Relaxed structures from a DFT study of cyclo[CH2CH2CH2CH2CH2CH] adsorbed on Al-terminated Al3Ti(110)

They can include metastable forms and reference structures, such as a clean host or a free molecule. Learned potentials proposed many of the starting structures, and made any amorphous part.

A slab (Al66C6H11Ti18), relaxed in rev-vdW-DF2 with the first 48 atoms held:
101
Lattice="10.842 0 0 -2.7105 12.9145 0 0 0 27.5" pbc="T T F"
Al 1.355 2.152 6
Al 4.066 2.152 6
Al 6.776 2.152 6
Al 9.487 2.152 6
Al -1.355 6.457 6
Al 1.355 6.457 6
Al 4.066 6.457 6
Al 6.776 6.457 6
Al -1.355 10.762 6
Al 1.355 10.762 6
Al 4.066 10.762 6
Al 6.776 10.762 6
Al 0 0 7.355
Ti 2.711 0 7.355
Al 5.421 0 7.355
Ti 8.132 0 7.355
Ti 0 4.305 7.355
Al 2.71 4.305 7.355
Ti 5.421 4.305 7.355
Al 8.132 4.305 7.355
Al 0 8.61 7.355
Ti 2.711 8.61 7.355
Al 5.421 8.61 7.355
Ti 8.131 8.61 7.355
Al 1.355 2.152 8.71
Al 4.066 2.152 8.71
Al 6.776 2.152 8.71
Al 9.487 2.152 8.71
Al -1.355 6.457 8.71
Al 1.355 6.457 8.71
Al 4.066 6.457 8.71
Al 6.776 6.457 8.71
Al -1.355 10.762 8.71
Al 1.355 10.762 8.71
Al 4.066 10.762 8.71
Al 6.776 10.762 8.71
Ti 0 0 10.066
Al 2.711 0 10.066
Ti 5.421 0 10.066
Al 8.132 0 10.066
Al 0 4.305 10.066
Ti 2.71 4.305 10.066
Al 5.421 4.305 10.066
Ti 8.132 4.305 10.066
Ti 0 8.61 10.066
Al 2.711 8.61 10.066
Ti 5.421 8.61 10.066
Al 8.131 8.61 10.066
Al 4.074 2.15 11.409
Al 1.359 2.151 11.408
Al 6.782 2.158 11.407
Al 9.493 2.153 11.408
Al 1.359 6.457 11.368
Al 4.066 6.458 11.405
Al 6.774 6.458 11.368
Al -1.359 10.761 11.407
Al 1.351 10.759 11.408
Al 4.059 10.765 11.411
Al 6.773 10.764 11.407
Al -1.354 6.454 11.492
Ti 8.131 0.01 12.786
Ti 0.024 4.298 12.755
Ti 5.426 4.308 12.772
Ti 2.705 8.61 12.772
Ti 8.112 8.613 12.769
Ti 0.002 12.912 12.785
Al 0.001 0.007 12.967
Al 5.421 0 12.966
Al 2.724 4.288 12.954
Al 8.152 4.349 12.968
Al -0.021 8.566 12.991
Al 5.409 8.631 12.959
Al 1.379 6.436 13.995
Al 6.75 6.477 13.998
Al 1.358 2.159 14.063
Al 4.072 2.153 14.068
Al 6.781 2.159 14.057
Al 9.497 2.179 14.062
Al 4.064 6.46 14.052
Al -1.361 10.755 14.055
Al 1.351 10.758 14.057
Al 4.06 10.765 14.07
Al 6.774 10.769 14.059
Al 9.486 6.453 14.363
H 0.067 8.524 16.212
H 8.254 8.649 16.233
H 9.416 5.011 16.399
C 9.466 6.118 16.389
H 0.805 6.166 16.603
H 7.301 6.385 16.608
C -0.098 6.564 17.111
C 8.241 6.684 17.119
C -0.01 8.088 17.228
C 8.303 8.206 17.247
H 0.909 8.382 17.762
H 7.425 8.584 17.797
C -1.245 8.66 17.929
H -1.194 9.762 17.954
H -0.076 6.128 18.131
H 8.174 6.239 18.134
H -1.251 8.322 18.981

A slab (Al66C6H11Ti18), relaxed in rev-vdW-DF2 with the first 48 atoms held:
101
Lattice="10.842 0 0 -2.7105 12.9145 0 0 0 27.5" pbc="T T F"
Al 1.355 2.152 6
Al 4.066 2.152 6
Al 6.776 2.152 6
Al 9.487 2.152 6
Al -1.355 6.457 6
Al 1.355 6.457 6
Al 4.066 6.457 6
Al 6.776 6.457 6
Al -1.355 10.762 6
Al 1.355 10.762 6
Al 4.066 10.762 6
Al 6.776 10.762 6
Al 0 0 7.355
Ti 2.711 0 7.355
Al 5.421 0 7.355
Ti 8.132 0 7.355
Ti 0 4.305 7.355
Al 2.71 4.305 7.355
Ti 5.421 4.305 7.355
Al 8.132 4.305 7.355
Al 0 8.61 7.355
Ti 2.711 8.61 7.355
Al 5.421 8.61 7.355
Ti 8.131 8.61 7.355
Al 1.355 2.152 8.71
Al 4.066 2.152 8.71
Al 6.776 2.152 8.71
Al 9.487 2.152 8.71
Al -1.355 6.457 8.71
Al 1.355 6.457 8.71
Al 4.066 6.457 8.71
Al 6.776 6.457 8.71
Al -1.355 10.762 8.71
Al 1.355 10.762 8.71
Al 4.066 10.762 8.71
Al 6.776 10.762 8.71
Ti 0 0 10.066
Al 2.711 0 10.066
Ti 5.421 0 10.066
Al 8.132 0 10.066
Al 0 4.305 10.066
Ti 2.71 4.305 10.066
Al 5.421 4.305 10.066
Ti 8.132 4.305 10.066
Ti 0 8.61 10.066
Al 2.711 8.61 10.066
Ti 5.421 8.61 10.066
Al 8.131 8.61 10.066
Al 1.356 2.154 11.405
Al 4.063 2.153 11.367
Al 9.491 2.152 11.369
Al 1.348 6.461 11.411
Al 4.062 6.459 11.407
Al 6.773 6.456 11.407
Al 9.482 6.454 11.408
Al -1.347 10.76 11.409
Al 1.36 10.768 11.407
Al 4.071 10.763 11.408
Al 6.78 10.761 11.408
Al 6.777 2.149 11.492
Ti 2.715 0.003 12.771
Ti -0.006 4.305 12.773
Ti 5.401 4.308 12.769
Ti 2.71 8.619 12.786
Ti 8.133 8.607 12.785
Ti 5.444 12.908 12.755
Al 5.441 0.044 12.968
Al 2.698 4.326 12.959
Al 8.11 4.261 12.99
Al 0 8.61 12.966
Al 5.421 8.618 12.966
Al -2.697 12.898 12.954
Al 9.509 2.132 13.998
Al 4.037 2.171 13.995
Al 1.352 2.155 14.052
Al 1.349 6.461 14.07
Al 4.062 6.465 14.059
Al 6.769 6.451 14.055
Al 9.482 6.453 14.057
Al -1.349 10.763 14.067
Al 1.359 10.769 14.057
Al 4.075 10.788 14.062
Al 6.779 10.769 14.063
Al 6.773 2.148 14.362
H 5.431 4.301 16.21
H 8.089 4.285 16.209
H 6.745 0.715 16.405
C 6.748 1.823 16.39
H 4.572 1.999 16.589
H 8.924 1.965 16.622
C 5.494 2.34 17.105
C 8 2.326 17.119
C 5.491 3.864 17.227
C 8.023 3.853 17.228
H 4.593 4.207 17.769
H 8.924 4.189 17.768
C 6.759 4.377 17.915
H 6.762 5.48 17.933
H 5.436 1.898 18.122
H 8.03 1.897 18.143
H 6.759 4.047 18.97

A slab (Al66C6H11Ti18), relaxed in rev-vdW-DF2 with the first 48 atoms held:
101
Lattice="10.842 0 0 -2.7105 12.9145 0 0 0 27.5" pbc="T T F"
Al 1.355 2.152 6
Al 4.066 2.152 6
Al 6.776 2.152 6
Al 9.487 2.152 6
Al -1.355 6.457 6
Al 1.355 6.457 6
Al 4.066 6.457 6
Al 6.776 6.457 6
Al -1.355 10.762 6
Al 1.355 10.762 6
Al 4.066 10.762 6
Al 6.776 10.762 6
Al 0 0 7.355
Ti 2.711 0 7.355
Al 5.421 0 7.355
Ti 8.132 0 7.355
Ti 0 4.305 7.355
Al 2.71 4.305 7.355
Ti 5.421 4.305 7.355
Al 8.132 4.305 7.355
Al 0 8.61 7.355
Ti 2.711 8.61 7.355
Al 5.421 8.61 7.355
Ti 8.131 8.61 7.355
Al 1.355 2.152 8.71
Al 4.066 2.152 8.71
Al 6.776 2.152 8.71
Al 9.487 2.152 8.71
Al -1.355 6.457 8.71
Al 1.355 6.457 8.71
Al 4.066 6.457 8.71
Al 6.776 6.457 8.71
Al -1.355 10.762 8.71
Al 1.355 10.762 8.71
Al 4.066 10.762 8.71
Al 6.776 10.762 8.71
Ti 0 0 10.066
Al 2.711 0 10.066
Ti 5.421 0 10.066
Al 8.132 0 10.066
Al 0 4.305 10.066
Ti 2.71 4.305 10.066
Al 5.421 4.305 10.066
Ti 8.132 4.305 10.066
Ti 0 8.61 10.066
Al 2.711 8.61 10.066
Ti 5.421 8.61 10.066
Al 8.131 8.61 10.066
Al 1.355 2.152 11.405
Al 4.061 2.152 11.369
Al 9.489 2.152 11.368
Al 1.347 6.46 11.41
Al 4.062 6.459 11.408
Al 6.772 6.456 11.411
Al 9.482 6.454 11.406
Al -1.348 10.758 11.41
Al 1.36 10.766 11.406
Al 4.07 10.763 11.408
Al 6.779 10.76 11.409
Al 6.776 2.153 11.484
Ti 2.715 -0.001 12.773
Ti -0.006 4.303 12.771
Ti 5.398 4.311 12.759
Ti 2.709 8.616 12.787
Ti 8.132 8.602 12.787
Ti 5.441 12.91 12.76
Al 5.441 0.042 12.979
Al 2.696 4.323 12.953
Al 8.112 4.26 12.974
Al -0.001 8.608 12.966
Al 5.42 8.608 12.97
Al -2.698 12.894 12.957
Al 9.511 2.128 13.999
Al 4.034 2.171 13.996
Al 1.353 2.153 14.052
Al 6.765 6.434 14.066
Al 1.349 6.457 14.068
Al 4.062 6.454 14.063
Al 9.481 6.45 14.056
Al -1.352 10.758 14.069
Al 1.36 10.765 14.056
Al 4.075 10.783 14.061
Al 6.777 10.764 14.064
Al 6.77 2.162 14.325
C 6.785 2.17 16.365
H 7.484 0.128 16.57
H 5.721 0.271 16.552
H 8.939 2.335 16.598
H 8.108 3.901 16.571
H 5.894 2.762 16.659
C 6.641 0.752 16.931
C 8.022 2.865 16.946
C 6.643 0.741 18.466
C 8.029 2.853 18.48
H 8.786 0.844 18.726
H 5.743 1.27 18.831
H 7.183 3.465 18.844
H 3.865 12.619 18.838
H 8.95 3.326 18.86
C 7.893 1.428 19.021
H 7.873 1.435 20.123

A slab (Al66C6H11Ti18), relaxed in rev-vdW-DF2 with the first 48 atoms held:
101
Lattice="10.842 0 0 -2.7105 12.9145 0 0 0 27.5" pbc="T T F"
Al 1.355 2.152 6
Al 4.066 2.152 6
Al 6.776 2.152 6
Al 9.487 2.152 6
Al -1.355 6.457 6
Al 1.355 6.457 6
Al 4.066 6.457 6
Al 6.776 6.457 6
Al -1.355 10.762 6
Al 1.355 10.762 6
Al 4.066 10.762 6
Al 6.776 10.762 6
Al 0 0 7.355
Ti 2.711 0 7.355
Al 5.421 0 7.355
Ti 8.132 0 7.355
Ti 0 4.305 7.355
Al 2.71 4.305 7.355
Ti 5.421 4.305 7.355
Al 8.132 4.305 7.355
Al 0 8.61 7.355
Ti 2.711 8.61 7.355
Al 5.421 8.61 7.355
Ti 8.131 8.61 7.355
Al 1.355 2.152 8.71
Al 4.066 2.152 8.71
Al 6.776 2.152 8.71
Al 9.487 2.152 8.71
Al -1.355 6.457 8.71
Al 1.355 6.457 8.71
Al 4.066 6.457 8.71
Al 6.776 6.457 8.71
Al -1.355 10.762 8.71
Al 1.355 10.762 8.71
Al 4.066 10.762 8.71
Al 6.776 10.762 8.71
Ti 0 0 10.066
Al 2.711 0 10.066
Ti 5.421 0 10.066
Al 8.132 0 10.066
Al 0 4.305 10.066
Ti 2.71 4.305 10.066
Al 5.421 4.305 10.066
Ti 8.132 4.305 10.066
Ti 0 8.61 10.066
Al 2.711 8.61 10.066
Ti 5.421 8.61 10.066
Al 8.131 8.61 10.066
Al 1.347 2.148 11.41
Al 4.063 2.152 11.411
Al 6.772 2.154 11.409
Al 9.482 2.155 11.408
Al -1.351 6.458 11.365
Al 1.357 6.456 11.405
Al 4.063 6.459 11.364
Al -1.352 10.763 11.41
Al 1.363 10.766 11.41
Al 4.07 10.759 11.407
Al 6.781 10.761 11.408
Al 6.775 6.461 11.489
Ti 2.711 0 12.787
Ti -0.006 4.306 12.77
Ti 5.402 4.306 12.767
Ti 2.716 8.608 12.772
Ti 8.154 8.617 12.757
Ti 5.421 12.913 12.789
Al 0 -0.001 12.969
Al 5.421 0.004 12.968
Al 2.697 4.282 12.951
Al 8.11 4.353 12.994
Al 0.013 8.627 12.96
Al 5.441 8.569 12.961
Al 4.038 6.432 13.988
Al -1.333 6.477 13.997
Al 1.354 6.454 14.05
Al 1.348 2.155 14.068
Al 4.065 2.159 14.066
Al 6.769 2.171 14.062
Al 9.481 2.159 14.058
Al 6.786 10.741 14.062
Al -1.354 10.757 14.064
Al 1.361 10.763 14.068
Al 4.071 10.759 14.059
Al 6.787 6.486 14.363
H 8.01 4.305 16.271
H 9.368 6.573 16.365
C 6.512 6.678 16.39
H 5.559 7.247 16.407
H 5.562 4.713 16.556
H 7.772 8.457 16.576
C 6.296 5.335 17.1
C 7.569 7.517 17.122
C 7.609 4.566 17.271
C 8.873 6.754 17.349
H 7.431 3.612 17.796
H -1.254 7.368 17.922
C 8.648 5.401 18.025
H 9.6 4.852 18.106
H 5.865 5.516 18.107
H 7.17 7.817 18.114
H 8.292 5.573 19.058

A slab (Al66C6H11Ti18), relaxed in rev-vdW-DF2 with the first 48 atoms held:
101
Lattice="10.842 0 0 -2.7105 12.9145 0 0 0 27.5" pbc="T T F"
Al 1.355 2.152 6
Al 4.066 2.152 6
Al 6.776 2.152 6
Al 9.487 2.152 6
Al -1.355 6.457 6
Al 1.355 6.457 6
Al 4.066 6.457 6
Al 6.776 6.457 6
Al -1.355 10.762 6
Al 1.355 10.762 6
Al 4.066 10.762 6
Al 6.776 10.762 6
Al 0 0 7.355
Ti 2.711 0 7.355
Al 5.421 0 7.355
Ti 8.132 0 7.355
Ti 0 4.305 7.355
Al 2.71 4.305 7.355
Ti 5.421 4.305 7.355
Al 8.132 4.305 7.355
Al 0 8.61 7.355
Ti 2.711 8.61 7.355
Al 5.421 8.61 7.355
Ti 8.131 8.61 7.355
Al 1.355 2.152 8.71
Al 4.066 2.152 8.71
Al 6.776 2.152 8.71
Al 9.487 2.152 8.71
Al -1.355 6.457 8.71
Al 1.355 6.457 8.71
Al 4.066 6.457 8.71
Al 6.776 6.457 8.71
Al -1.355 10.762 8.71
Al 1.355 10.762 8.71
Al 4.066 10.762 8.71
Al 6.776 10.762 8.71
Ti 0 0 10.066
Al 2.711 0 10.066
Ti 5.421 0 10.066
Al 8.132 0 10.066
Al 0 4.305 10.066
Ti 2.71 4.305 10.066
Al 5.421 4.305 10.066
Ti 8.132 4.305 10.066
Ti 0 8.61 10.066
Al 2.711 8.61 10.066
Ti 5.421 8.61 10.066
Al 8.131 8.61 10.066
Al 1.358 2.151 11.364
Al 4.064 2.154 11.405
Al 6.772 2.153 11.365
Al -1.351 6.456 11.408
Al 1.358 6.458 11.411
Al 4.074 6.462 11.41
Al 6.781 6.455 11.408
Al -1.359 10.765 11.407
Al 1.347 10.759 11.411
Al 4.062 10.762 11.41
Al 6.772 10.764 11.409
Al 9.488 2.15 11.489
Ti 2.705 0.002 12.772
Ti 0.02 4.305 12.765
Ti 5.426 4.305 12.769
Ti 2.71 8.61 12.787
Ti 8.131 8.612 12.789
Ti 5.399 12.909 12.759
Al 10.822 0.042 12.962
Al 2.724 4.328 12.951
Al 8.153 4.259 12.989
Al 0 8.606 12.968
Al 5.421 8.612 12.969
Al 2.698 12.898 12.961
Al 6.754 2.136 13.996
Al 1.384 2.177 13.987
Al 4.068 2.157 14.049
Al -1.347 6.44 14.06
Al 1.356 6.451 14.066
Al 4.073 6.456 14.068
Al 6.781 6.452 14.058
Al -1.361 10.765 14.059
Al 1.349 10.761 14.068
Al 4.064 10.768 14.064
Al 6.766 10.785 14.063
Al 9.477 2.132 14.364
H 8.533 4.455 16.262
H -0.219 1.251 16.403
C 9.742 1.927 16.39
H 6.931 2.375 16.364
H 0.073 3.769 16.542
H 8.289 0.305 16.601
C 8.599 1.222 17.134
C 10.117 3.24 17.093
C 8.904 4.157 17.263
C 7.393 2.135 17.352
H 9.194 5.088 17.78
H 6.606 1.613 17.922
C 7.776 3.454 18.022
H 8.962 0.892 18.13
H -0.313 3.015 18.099
H 6.895 4.112 18.103
H 8.111 3.245 19.055
